Relaxed structures from a DFT study of these cases:
- a 2-atom Ir cluster on α-cristobalite SiO2(101) with 4.9 NH2 per nm²
- a single Ir adatom on α-cristobalite SiO2(101) with 4.9 NH2 per nm²
- a 3-atom Ir cluster on α-cristobalite SiO2(101) with 4.9 NH2 per nm²
- a 4-atom Ir cluster on α-cristobalite SiO2(101) with 4.9 NH2 per nm²
- a 5-atom Ir cluster on α-cristobalite SiO2(101) with 4.9 NH2 per nm²
- a 6-atom Ir cluster on α-cristobalite SiO2(101) with 4.9 NH2 per nm²

They can include metastable forms and reference structures, such as a clean host or a free molecule. Learned potentials proposed many of the starting structures, and made any amorphous part.

A slab (H24Ir5N8O56Si32, net moment 3 μB), relaxed in r2SCAN+rVV10 with the first 40 atoms held:
125
Lattice="12.8567 0 0 -2.0524 12.6918 0 0 0 27.6" pbc="T T F"
H 7.08 2.814 2
H 3.353 5.987 2
H -0.375 9.16 2
H 8.755 12.333 2
H 1.73 0.184 2.474
H 10.859 3.357 2.474
H 7.132 6.53 2.474
H 3.405 9.703 2.474
O 5.86 1.102 3.332
O 2.133 4.275 3.332
O 11.262 7.448 3.332
O 7.535 10.621 3.332
Si 6.589 2.542 3.355
Si 2.862 5.715 3.355
Si -0.866 8.888 3.355
Si 8.264 12.061 3.355
Si 2.254 0.294 3.843
O 9.267 0.518 3.774
Si 11.383 3.467 3.843
O 5.539 3.691 3.774
Si 7.656 6.64 3.843
O 1.812 6.864 3.774
Si 3.929 9.813 3.843
O 10.941 10.037 3.774
O 0 2.816 3.898
O 9.129 5.989 3.898
O 5.402 9.162 3.898
O 1.675 12.335 3.898
Si 5.232 0.017 4.345
O 2.383 1.84 4.29
Si 1.505 3.19 4.345
O 11.512 5.013 4.29
Si 10.634 6.363 4.345
O 7.785 8.186 4.29
Si 6.907 9.536 4.345
O 4.058 11.359 4.29
O 7.806 2.578 4.414
O 4.078 5.75 4.414
O 0.351 8.923 4.414
O 9.48 12.096 4.414
Si 5.375 4.893 4.841
Si 10.778 11.24 4.838
Si 9.11 1.719 4.852
O 10.408 2.679 4.865
O 6.679 5.845 4.867
Si 1.651 8.064 4.856
O 2.952 9.024 4.865
O -0.773 12.193 4.865
O 5.24 0.677 5.815
O 1.548 3.819 5.829
O 10.642 6.985 5.836
O 6.896 10.171 5.837
O 5.152 4.287 6.32
O 10.542 10.653 6.312
O 8.981 1.126 6.353
O 1.5 7.478 6.357
Si 4.708 0.366 7.299
O 0.246 2.09 7.309
Si 0.962 3.544 7.3
O 9.277 5.333 7.346
Si 10.06 6.757 7.329
Si 6.402 9.872 7.343
O 1.991 11.591 7.322
O 5.636 8.447 7.363
O -0.093 4.697 7.679
O -0.143 10.135 7.725
O 3.619 1.471 7.754
Si 5.771 4.424 7.803
O 9.055 7.923 7.758
Si -1.636 10.744 7.772
O 5.353 11.024 7.825
Si 9.535 1.321 7.865
O 7.24 3.76 7.867
Si 2.066 7.597 7.871
O 3.542 6.955 8.018
O 11.007 0.684 8.069
O -1.492 12.313 8.203
O 5.952 0.479 8.315
O 9.67 2.88 8.261
Si 8.731 4.196 8.348
O 5.914 5.965 8.262
O 2.181 9.143 8.344
Si 1.313 10.507 8.32
Si 12.561 0.976 8.359
O 2.177 3.593 8.375
O 11.293 6.726 8.382
Si 5.071 7.348 8.405
O 7.623 9.899 8.379
O 8.479 0.596 8.846
Si 3.463 2.703 8.793
O 4.782 3.638 8.817
Si -0.268 5.859 8.807
O 1.062 6.787 8.85
O 10.331 9.874 8.766
Si 5.17 12.29 8.806
Si 8.919 9.094 8.947
N 1.323 11.159 9.908
N 0.051 1.637 9.971
N 8.825 4.722 9.978
N 5.297 7.947 9.978
H 0.693 11.949 10.015
H 1.063 1.827 10.068
H 12.434 2.517 10.19
H 5.656 8.879 10.167
N 3.106 2.03 10.331
N -0.502 5.147 10.341
H 8.14 5.409 10.263
H 7.682 7.656 10.419
N 8.619 8.057 10.382
H 3.862 11.106 10.362
N 4.656 11.751 10.413
H 3.658 1.23 10.614
H 11.388 5.056 10.631
H 9.306 7.351 10.628
H 1.041 10.497 10.627
H 8.831 3.975 10.662
H 4.841 7.564 10.789
H 4.336 12.523 10.999
H 3.034 2.663 11.116
H 0.062 5.472 11.112
Ir 12.549 0.052 11.333
Ir 6.448 11.107 11.264
Ir 8.666 9.917 11.367
Ir 10.916 10.49 11.841
Ir 8.272 12.381 11.75

A slab (H24Ir5N8O56Si32, net moment 5 μB), relaxed in r2SCAN+rVV10 with the first 40 atoms held:
125
Lattice="12.8567 0 0 -2.0524 12.6918 0 0 0 27.6" pbc="T T F"
H 7.08 2.814 2
H 3.353 5.987 2
H -0.375 9.16 2
H 8.755 12.333 2
H 1.73 0.184 2.474
H 10.859 3.357 2.474
H 7.132 6.53 2.474
H 3.405 9.703 2.474
O 5.86 1.102 3.332
O 2.133 4.275 3.332
O 11.262 7.448 3.332
O 7.535 10.621 3.332
Si 6.589 2.542 3.355
Si 2.862 5.715 3.355
Si -0.866 8.888 3.355
Si 8.264 12.061 3.355
Si 2.254 0.294 3.843
O 9.267 0.518 3.774
Si 11.383 3.467 3.843
O 5.539 3.691 3.774
Si 7.656 6.64 3.843
O 1.812 6.864 3.774
Si 3.929 9.813 3.843
O 10.941 10.037 3.774
O 0 2.816 3.898
O 9.129 5.989 3.898
O 5.402 9.162 3.898
O 1.675 12.335 3.898
Si 5.232 0.017 4.345
O 2.383 1.84 4.29
Si 1.505 3.19 4.345
O 11.512 5.013 4.29
Si 10.634 6.363 4.345
O 7.785 8.186 4.29
Si 6.907 9.536 4.345
O 4.058 11.359 4.29
O 7.806 2.578 4.414
O 4.078 5.75 4.414
O 0.351 8.923 4.414
O 9.48 12.096 4.414
Si 9.104 1.724 4.843
Si 5.378 4.896 4.836
O 10.411 2.671 4.865
O 6.681 5.849 4.867
Si 1.648 8.065 4.852
O 2.954 9.017 4.865
Si 10.781 11.236 4.859
O -0.774 12.194 4.864
O 5.235 0.651 5.834
O 1.537 3.797 5.844
O 10.695 7.014 5.816
O 6.919 10.131 5.847
O 8.868 1.169 6.335
O 5.177 4.291 6.315
O 1.441 7.483 6.345
O 10.62 10.662 6.363
Si 4.687 0.305 7.307
Si 0.981 3.506 7.329
O 9.416 5.26 7.261
Si 10.117 6.719 7.288
Si 6.347 9.862 7.331
O 1.923 11.549 7.288
O 0.278 2.058 7.358
O 5.55 8.456 7.369
O -0.074 4.654 7.739
O 9.046 7.864 7.668
O 5.327 11.044 7.733
O 10.986 0.641 7.806
Si 9.515 1.292 7.811
O 3.619 1.426 7.789
O 7.309 3.833 7.832
Si 5.827 4.447 7.782
Si 2.023 7.601 7.85
O 3.494 6.939 7.934
Si -1.686 10.786 7.884
O -0.211 10.141 8.037
O 5.917 5.986 8.243
O 9.672 2.834 8.292
Si 8.802 4.193 8.324
O 2.162 9.143 8.327
O 5.89 0.337 8.376
Si 12.455 0.998 8.388
O 2.215 3.569 8.389
O 11.321 6.768 8.367
Si 5.007 7.317 8.384
O 7.558 9.871 8.399
Si 1.318 10.532 8.398
O -1.581 12.326 8.362
O 8.564 0.456 8.8
Si 3.501 2.686 8.784
O 4.843 3.599 8.754
Si -0.277 5.847 8.817
Si 8.865 9.008 8.814
Si 5.183 12.257 8.81
O 1.03 6.81 8.851
O 10.175 9.96 8.856
N 8.923 4.94 9.905
H 8.685 5.938 9.919
N 1.436 11.295 9.916
N 12.419 1.632 9.976
N 5.19 7.802 10.014
H 9.898 4.879 10.23
H 2.232 11.87 10.173
H 11.528 2.019 10.285
N -0.651 5.116 10.308
N 8.626 8.276 10.33
H 4.526 8.461 10.395
N 4.979 11.565 10.406
N 3.479 2.203 10.454
H -0.281 4.188 10.475
H 4.238 10.87 10.463
H 3.343 1.21 10.622
H 7.668 8.186 10.645
H -0.123 1 10.7
H 5.303 7.035 10.669
H 1.034 10.872 10.739
H 5.833 11.142 10.765
Ir 5.604 2.787 10.971
H 2.858 2.718 11.069
H 9.24 8.49 11.1
H -0.644 5.654 11.162
Ir 7.728 3.863 11.332
Ir 6.66 0.621 11.622
Ir 8.736 1.792 12.026
Ir 6.601 2.581 13.168

A slab (H24Ir5N8O56Si32, net moment 5 μB), relaxed in r2SCAN+rVV10 with the first 40 atoms held:
125
Lattice="12.8567 0 0 -2.0524 12.6918 0 0 0 27.6" pbc="T T F"
H 7.08 2.814 2
H 3.353 5.987 2
H -0.375 9.16 2
H 8.755 12.333 2
H 1.73 0.184 2.474
H 10.859 3.357 2.474
H 7.132 6.53 2.474
H 3.405 9.703 2.474
O 5.86 1.102 3.332
O 2.133 4.275 3.332
O 11.262 7.448 3.332
O 7.535 10.621 3.332
Si 6.589 2.542 3.355
Si 2.862 5.715 3.355
Si -0.866 8.888 3.355
Si 8.264 12.061 3.355
Si 2.254 0.294 3.843
O 9.267 0.518 3.774
Si 11.383 3.467 3.843
O 5.539 3.691 3.774
Si 7.656 6.64 3.843
O 1.812 6.864 3.774
Si 3.929 9.813 3.843
O 10.941 10.037 3.774
O 0 2.816 3.898
O 9.129 5.989 3.898
O 5.402 9.162 3.898
O 1.675 12.335 3.898
Si 5.232 0.017 4.345
O 2.383 1.84 4.29
Si 1.505 3.19 4.345
O 11.512 5.013 4.29
Si 10.634 6.363 4.345
O 7.785 8.186 4.29
Si 6.907 9.536 4.345
O 4.058 11.359 4.29
O 7.806 2.578 4.414
O 4.078 5.75 4.414
O 0.351 8.923 4.414
O 9.48 12.096 4.414
Si 9.108 1.723 4.836
Si 5.375 4.891 4.849
Si 10.778 11.24 4.849
O 10.408 2.679 4.866
O 6.678 5.847 4.866
Si 1.649 8.065 4.853
O 2.955 9.019 4.867
O -0.771 12.189 4.864
O 1.581 3.849 5.812
O 10.643 6.976 5.841
O 6.874 10.18 5.828
O 5.274 0.613 5.851
O 8.933 1.115 6.317
O 5.179 4.288 6.334
O 10.562 10.677 6.344
O 1.458 7.488 6.35
O 0.393 2.008 7.218
Si 4.769 0.278 7.347
Si 1.042 3.489 7.284
O 9.353 5.24 7.338
Si 10.127 6.66 7.339
O 5.727 8.351 7.324
Si 6.416 9.81 7.326
O 2.046 11.506 7.361
O -0.062 4.58 7.718
O 11.101 0.652 7.801
Si 9.613 1.251 7.774
O 3.689 1.383 7.809
Si 5.805 4.362 7.822
Si 2.081 7.554 7.842
O 9.093 7.795 7.828
O -0.135 10.125 7.756
Si -1.614 10.761 7.812
O 7.285 3.723 7.865
O 3.574 6.935 7.859
O 5.326 10.866 7.905
Si 12.597 0.983 8.304
O 9.694 2.783 8.259
O 2.264 3.552 8.344
O 5.932 5.897 8.33
Si 5.083 7.273 8.348
O 7.694 9.915 8.288
O -1.469 12.299 8.315
O 6.013 0.36 8.393
Si 8.786 4.117 8.356
O 11.377 6.66 8.36
O 2.181 9.076 8.395
Si 1.328 10.458 8.375
O 8.646 0.378 8.736
Si 3.504 2.628 8.828
O 4.839 3.551 8.831
Si -0.203 5.776 8.817
O 1.142 6.682 8.829
Si 8.952 9.074 8.827
O 10.33 9.892 8.814
Si 5.242 12.181 8.833
H -0.337 2.792 9.84
N -0.115 1.791 9.853
N 5.236 7.889 9.938
N 8.927 4.649 9.97
N 1.295 11.104 9.955
H 4.745 8.75 10.139
H 0.858 1.72 10.181
H 0.522 11.735 10.152
H 8.324 5.395 10.288
N 3.101 1.984 10.354
N -0.436 5.103 10.358
H 7.61 8.064 10.424
N 8.53 8.511 10.426
N 5.22 11.817 10.532
H 3.582 1.145 10.652
H 8.968 3.918 10.672
H 11.466 4.954 10.659
H 5.07 7.242 10.697
H 1.305 10.423 10.704
H 5.28 10.85 10.827
H 9.208 7.894 10.866
Ir 7.346 12.473 11.002
H 2.987 2.606 11.142
H 0.141 5.393 11.131
H 4.541 12.299 11.109
Ir 11.544 0.807 11.327
Ir 8.378 10.289 11.646
Ir 10.469 11.406 12.022
Ir 8.364 12.257 13.187

A slab (H24Ir5N8O56Si32, net moment 1 μB), relaxed in r2SCAN+rVV10 with the first 40 atoms held:
125
Lattice="12.8567 0 0 -2.0524 12.6918 0 0 0 27.6" pbc="T T F"
H 7.08 2.814 2
H 3.353 5.987 2
H -0.375 9.16 2
H 8.755 12.333 2
H 1.73 0.184 2.474
H 10.859 3.357 2.474
H 7.132 6.53 2.474
H 3.405 9.703 2.474
O 5.86 1.102 3.332
O 2.133 4.275 3.332
O 11.262 7.448 3.332
O 7.535 10.621 3.332
Si 6.589 2.542 3.355
Si 2.862 5.715 3.355
Si -0.866 8.888 3.355
Si 8.264 12.061 3.355
Si 2.254 0.294 3.843
O 9.267 0.518 3.774
Si 11.383 3.467 3.843
O 5.539 3.691 3.774
Si 7.656 6.64 3.843
O 1.812 6.864 3.774
Si 3.929 9.813 3.843
O 10.941 10.037 3.774
O 0 2.816 3.898
O 9.129 5.989 3.898
O 5.402 9.162 3.898
O 1.675 12.335 3.898
Si 5.232 0.017 4.345
O 2.383 1.84 4.29
Si 1.505 3.19 4.345
O 11.512 5.013 4.29
Si 10.634 6.363 4.345
O 7.785 8.186 4.29
Si 6.907 9.536 4.345
O 4.058 11.359 4.29
O 7.806 2.578 4.414
O 4.078 5.75 4.414
O 0.351 8.923 4.414
O 9.48 12.096 4.414
Si 9.103 1.723 4.835
Si 5.378 4.891 4.85
Si 1.65 8.066 4.849
O 10.408 2.674 4.868
O 6.681 5.849 4.863
O 2.954 9.02 4.866
Si 10.782 11.237 4.856
O -0.774 12.195 4.865
O 5.246 0.681 5.807
O 1.545 3.819 5.832
O 10.687 6.972 5.838
O 6.876 10.155 5.849
O 8.879 1.125 6.315
O 5.202 4.295 6.335
O 1.447 7.495 6.344
O 10.622 10.658 6.358
Si 4.701 0.383 7.288
O 0.271 2.073 7.302
Si 1.005 3.513 7.32
O 9.376 5.252 7.333
Si 10.11 6.696 7.314
O 1.98 11.602 7.313
O 5.626 8.419 7.373
Si 6.373 9.849 7.356
O 3.622 1.485 7.728
O -0.063 4.655 7.739
O 9.059 7.859 7.679
O 11.036 0.591 7.762
Si 9.57 1.242 7.766
Si 5.781 4.405 7.843
Si 2.053 7.608 7.839
O 7.275 3.784 7.917
O 3.523 6.946 7.902
Si -1.637 10.777 7.862
O 5.317 10.967 7.888
O -0.146 10.17 7.963
O 9.695 2.788 8.235
O 5.981 0.473 8.274
Si 12.506 0.994 8.335
Si 8.788 4.119 8.329
O 5.909 5.95 8.307
O 2.197 9.145 8.333
O 2.196 3.556 8.401
O 11.31 6.733 8.401
Si 5.031 7.304 8.393
O 7.627 9.902 8.37
Si 1.381 10.545 8.386
O -1.544 12.316 8.356
O 8.636 0.413 8.786
O 4.799 3.584 8.802
Si -0.248 5.852 8.811
O 1.054 6.816 8.833
Si 8.913 9.018 8.812
Si 5.188 12.312 8.778
Si 3.473 2.656 8.865
O 10.247 9.939 8.851
N 12.523 1.655 9.905
N 1.631 11.227 9.935
N 8.975 4.692 9.986
N 5.177 7.875 9.997
H 11.993 2.504 10.058
H 8.666 5.66 10.107
H 1.403 12.211 10.075
H 9.974 4.679 10.228
N -0.588 5.153 10.34
N 8.667 8.309 10.34
H 4.585 8.653 10.26
N 3.265 2.027 10.42
N 4.82 12.044 10.476
H 7.703 8.172 10.62
H 3.874 11.662 10.579
H 12.379 1.026 10.683
H 2.31 1.901 10.736
H 0.128 4.527 10.692
H 5.131 7.162 10.721
H 1.325 10.702 10.743
H 5.478 11.45 10.973
H -0.82 5.801 11.083
H 9.23 8.605 11.122
Ir 6.892 1.318 11.427
Ir 7.881 3.515 11.405
Ir 4.67 2.357 11.769
Ir 5.73 4.447 12.065
H 3.575 1.984 12.841
Ir 6.671 2.655 13.425

A slab (H24Ir5N8O56Si32, net moment 3 μB), relaxed in PBEsol with the first 40 atoms held:
125
Lattice="12.8567 0 0 -2.0524 12.6918 0 0 0 27.6" pbc="T T F"
H 7.08 2.814 2
H 3.353 5.987 2
H -0.375 9.16 2
H 8.755 12.333 2
H 1.73 0.184 2.474
H 10.859 3.357 2.474
H 7.132 6.53 2.474
H 3.405 9.703 2.474
O 5.86 1.102 3.332
O 2.133 4.275 3.332
O 11.262 7.448 3.332
O 7.535 10.621 3.332
Si 6.589 2.542 3.355
Si 2.862 5.715 3.355
Si -0.866 8.888 3.355
Si 8.264 12.061 3.355
Si 2.254 0.294 3.843
O 9.267 0.518 3.774
Si 11.383 3.467 3.843
O 5.539 3.691 3.774
Si 7.656 6.64 3.843
O 1.812 6.864 3.774
Si 3.929 9.813 3.843
O 10.941 10.037 3.774
O 0 2.816 3.898
O 9.129 5.989 3.898
O 5.402 9.162 3.898
O 1.675 12.335 3.898
Si 5.232 0.017 4.345
O 2.383 1.84 4.29
Si 1.505 3.19 4.345
O 11.512 5.013 4.29
Si 10.634 6.363 4.345
O 7.785 8.186 4.29
Si 6.907 9.536 4.345
O 4.058 11.359 4.29
O 7.806 2.578 4.414
O 4.078 5.75 4.414
O 0.351 8.923 4.414
O 9.48 12.096 4.414
Si 9.113 1.718 4.864
O 10.413 2.684 4.879
Si 5.378 4.891 4.854
O 6.685 5.848 4.884
Si 1.655 8.062 4.87
O 2.959 9.024 4.883
Si 10.78 11.24 4.856
O -0.766 12.192 4.882
O 5.247 0.646 5.839
O 1.567 3.819 5.833
O 10.648 6.993 5.844
O 6.859 10.187 5.835
O 5.151 4.298 6.347
O 8.984 1.135 6.373
O 1.507 7.48 6.385
O 10.544 10.678 6.354
O 0.283 2.052 7.318
Si 0.986 3.515 7.305
O 9.281 5.326 7.346
Si 10.084 6.737 7.344
Si 4.8 0.342 7.364
O 5.665 8.458 7.415
Si 6.387 9.916 7.363
O 2.053 11.567 7.422
O -0.095 4.658 7.675
O 3.673 1.441 7.813
Si 5.782 4.421 7.835
O 9.063 7.891 7.806
O -0.136 10.151 7.763
Si -1.631 10.766 7.824
Si 9.529 1.34 7.894
O 7.252 3.748 7.894
Si 2.071 7.579 7.91
O 5.328 11.03 7.893
O 11.013 0.7 8.086
O 3.566 6.964 8.061
O 9.707 2.905 8.296
O 5.943 5.961 8.319
O 7.684 9.986 8.319
O -1.494 12.319 8.317
O 6.043 0.482 8.365
Si 12.561 0.999 8.424
O 2.204 3.589 8.382
Si 8.741 4.203 8.379
O 11.324 6.713 8.397
O 2.159 9.111 8.438
Si 1.319 10.501 8.395
Si 5.103 7.349 8.451
Si 3.485 2.69 8.823
Si -0.255 5.807 8.82
O 10.349 9.869 8.837
O 8.468 0.665 8.897
O 4.799 3.644 8.873
O 1.089 6.723 8.889
Si 8.912 9.115 8.907
Si 5.217 12.235 9.015
N 0.071 1.747 10.01
N 8.838 4.766 10.006
N 5.413 7.917 10.043
N 1.298 11.118 10.007
H 1.117 1.816 10.129
H 0.757 11.987 10.082
H -0.287 2.716 10.15
H 5.417 8.934 10.219
N -0.529 5.043 10.337
H 8.139 5.468 10.259
N 3.069 2.062 10.381
H 7.447 7.944 10.371
N 8.439 8.275 10.414
H 3.423 11.229 10.412
N 4.281 11.804 10.542
H 11.328 4.979 10.568
H 3.644 1.287 10.716
H 8.809 4.018 10.702
H 0.871 10.479 10.69
H 4.989 7.44 10.839
H 9.05 7.527 10.762
H 2.989 2.748 11.134
H -0.019 5.406 11.142
Ir 6.161 11.214 11.087
H 3.999 12.611 11.111
Ir 8.027 12.521 11.346
Ir 12.287 0.31 11.383
Ir 8.532 10.119 11.386
Ir 10.708 10.765 11.927

A slab (H24Ir5N8O56Si32, net moment 3 μB), relaxed in rev-vdW-DF2 with the first 40 atoms held:
125
Lattice="12.8567 0 0 -2.0524 12.6918 0 0 0 27.6" pbc="T T F"
H 7.08 2.814 2
H 3.353 5.987 2
H -0.375 9.16 2
H 8.755 12.333 2
H 1.73 0.184 2.474
H 10.859 3.357 2.474
H 7.132 6.53 2.474
H 3.405 9.703 2.474
O 5.86 1.102 3.332
O 2.133 4.275 3.332
O 11.262 7.448 3.332
O 7.535 10.621 3.332
Si 6.589 2.542 3.355
Si 2.862 5.715 3.355
Si -0.866 8.888 3.355
Si 8.264 12.061 3.355
Si 2.254 0.294 3.843
O 9.267 0.518 3.774
Si 11.383 3.467 3.843
O 5.539 3.691 3.774
Si 7.656 6.64 3.843
O 1.812 6.864 3.774
Si 3.929 9.813 3.843
O 10.941 10.037 3.774
O 0 2.816 3.898
O 9.129 5.989 3.898
O 5.402 9.162 3.898
O 1.675 12.335 3.898
Si 5.232 0.017 4.345
O 2.383 1.84 4.29
Si 1.505 3.19 4.345
O 11.512 5.013 4.29
Si 10.634 6.363 4.345
O 7.785 8.186 4.29
Si 6.907 9.536 4.345
O 4.058 11.359 4.29
O 7.806 2.578 4.414
O 4.078 5.75 4.414
O 0.351 8.923 4.414
O 9.48 12.096 4.414
Si 9.112 1.715 4.871
O 10.416 2.681 4.891
Si 5.376 4.889 4.857
O 6.686 5.847 4.894
Si 1.652 8.059 4.874
O 2.959 9.025 4.892
Si 10.78 11.236 4.86
O -0.765 12.195 4.891
O 5.237 0.686 5.825
O 1.553 3.826 5.839
O 10.646 6.995 5.846
O 6.879 10.18 5.847
O 5.141 4.264 6.338
O 10.547 10.646 6.346
O 8.978 1.111 6.379
O 1.487 7.455 6.378
Si 4.717 0.374 7.324
O 0.257 2.075 7.333
Si 0.962 3.545 7.318
Si 10.06 6.765 7.348
O 9.279 5.33 7.365
O 5.634 8.458 7.416
Si 6.396 9.896 7.372
O 2.011 11.583 7.357
O -0.116 4.694 7.692
O 3.602 1.47 7.789
Si 5.794 4.396 7.818
O 9.035 7.928 7.78
O -0.121 10.101 7.768
Si -1.618 10.732 7.816
Si 9.55 1.311 7.896
O 7.263 3.708 7.866
Si 2.083 7.566 7.893
O 5.327 11.038 7.87
O 3.563 6.901 8.015
O 11.02 0.642 8.096
O 5.961 0.518 8.346
O 9.726 2.88 8.29
O 5.971 5.944 8.275
O -1.455 12.303 8.266
Si 12.576 0.966 8.409
O 2.18 3.621 8.406
Si 8.747 4.18 8.375
O 11.294 6.747 8.42
Si 5.092 7.313 8.433
O 2.23 9.118 8.371
O 7.641 9.962 8.394
Si 1.346 10.486 8.363
Si 3.463 2.713 8.831
Si -0.273 5.852 8.843
O 10.347 9.864 8.829
O 8.481 0.623 8.905
O 4.803 3.636 8.866
O 1.079 6.767 8.898
Si 5.166 12.302 8.881
Si 8.907 9.105 8.975
N 0.062 1.655 10.023
N 8.811 4.704 10.018
N 5.347 7.84 10.044
N 1.381 11.12 9.969
H 1.089 1.822 10.12
H 0.799 11.958 10.079
H -0.391 2.566 10.215
H 8.096 5.376 10.301
H 5.39 8.839 10.271
N 3.086 2.067 10.39
N -0.515 5.114 10.377
H 7.568 7.728 10.419
N 8.537 8.088 10.417
H 3.701 11.245 10.437
N 4.565 11.817 10.491
H 3.676 1.303 10.723
H 8.828 3.944 10.701
H 11.362 5.033 10.66
H 9.196 7.345 10.67
H 1.037 10.462 10.679
H 4.943 7.322 10.823
H 4.313 12.63 11.072
H 2.978 2.741 11.15
H 0.043 5.452 11.159
Ir 6.368 11.124 11.29
Ir 12.519 0.117 11.441
Ir 8.643 9.931 11.436
Ir 8.227 12.405 11.638
Ir 10.89 10.529 11.926

A slab (H24Ir5N8O56Si32, net moment 5 μB), relaxed in PBEsol with the first 40 atoms held:
125
Lattice="12.8567 0 0 -2.0524 12.6918 0 0 0 27.6" pbc="T T F"
H 7.08 2.814 2
H 3.353 5.987 2
H -0.375 9.16 2
H 8.755 12.333 2
H 1.73 0.184 2.474
H 10.859 3.357 2.474
H 7.132 6.53 2.474
H 3.405 9.703 2.474
O 5.86 1.102 3.332
O 2.133 4.275 3.332
O 11.262 7.448 3.332
O 7.535 10.621 3.332
Si 6.589 2.542 3.355
Si 2.862 5.715 3.355
Si -0.866 8.888 3.355
Si 8.264 12.061 3.355
Si 2.254 0.294 3.843
O 9.267 0.518 3.774
Si 11.383 3.467 3.843
O 5.539 3.691 3.774
Si 7.656 6.64 3.843
O 1.812 6.864 3.774
Si 3.929 9.813 3.843
O 10.941 10.037 3.774
O 0 2.816 3.898
O 9.129 5.989 3.898
O 5.402 9.162 3.898
O 1.675 12.335 3.898
Si 5.232 0.017 4.345
O 2.383 1.84 4.29
Si 1.505 3.19 4.345
O 11.512 5.013 4.29
Si 10.634 6.363 4.345
O 7.785 8.186 4.29
Si 6.907 9.536 4.345
O 4.058 11.359 4.29
O 7.806 2.578 4.414
O 4.078 5.75 4.414
O 0.351 8.923 4.414
O 9.48 12.096 4.414
Si 5.381 4.895 4.846
Si 9.106 1.723 4.855
O 10.419 2.671 4.881
O 6.687 5.85 4.884
Si 1.65 8.063 4.869
O 2.96 9.019 4.881
Si 10.784 11.235 4.876
O -0.767 12.195 4.88
O 5.234 0.645 5.844
O 10.705 7.012 5.823
O 1.554 3.788 5.856
O 6.905 10.132 5.857
O 5.169 4.298 6.338
O 8.865 1.173 6.355
O 1.447 7.498 6.379
O 10.622 10.685 6.4
Si 4.696 0.315 7.331
O 9.406 5.273 7.298
Si 10.12 6.728 7.302
O 1.918 11.56 7.344
O 0.338 2.037 7.414
Si 1.001 3.508 7.353
O 5.502 8.512 7.426
Si 6.33 9.909 7.358
O -0.078 4.655 7.725
O 9.049 7.891 7.65
O 10.998 0.666 7.831
Si 9.519 1.312 7.834
O 3.632 1.462 7.795
Si 5.835 4.484 7.802
O 5.336 11.115 7.761
O 7.31 3.851 7.859
Si 2.007 7.611 7.904
Si -1.7 10.804 7.938
O 3.483 6.945 8.013
O -0.221 10.158 8.106
O 9.686 2.856 8.316
O 5.935 6.03 8.254
O 5.895 0.377 8.409
O 2.229 3.603 8.432
Si 8.801 4.21 8.382
O 11.326 6.783 8.386
Si 5.003 7.35 8.44
O 2.146 9.151 8.407
O 7.554 9.896 8.424
Si 12.45 1.025 8.455
Si 1.31 10.555 8.473
O -1.594 12.339 8.455
Si 3.525 2.712 8.811
O 4.862 3.65 8.816
Si -0.289 5.825 8.839
Si 8.852 9.003 8.828
O 8.601 0.468 8.854
O 1.019 6.798 8.908
O 10.164 9.961 8.912
Si 5.187 12.304 8.896
N 12.33 1.718 10.025
N 8.956 4.952 9.972
H 8.705 5.963 10.01
N 1.444 11.327 9.993
N 5.235 7.793 10.085
H -0.488 4.033 10.346
H 9.961 4.902 10.261
N -0.695 5.04 10.3
N 8.567 8.206 10.317
H 2.277 11.875 10.251
H 11.376 1.774 10.424
N 4.99 11.472 10.444
N 3.546 2.2 10.486
H 4.577 8.457 10.494
H 4.227 10.783 10.465
H 3.396 1.194 10.634
H 7.573 8.146 10.571
H 0.074 1.298 10.735
H 5.318 6.988 10.714
H 1.043 10.891 10.822
H 5.852 11.018 10.775
Ir 5.657 2.73 10.951
H 2.955 2.723 11.138
H 9.132 8.448 11.129
H -0.555 5.489 11.203
Ir 7.803 3.782 11.309
Ir 6.695 0.547 11.528
Ir 8.778 1.708 12.002
Ir 6.672 2.476 13.135
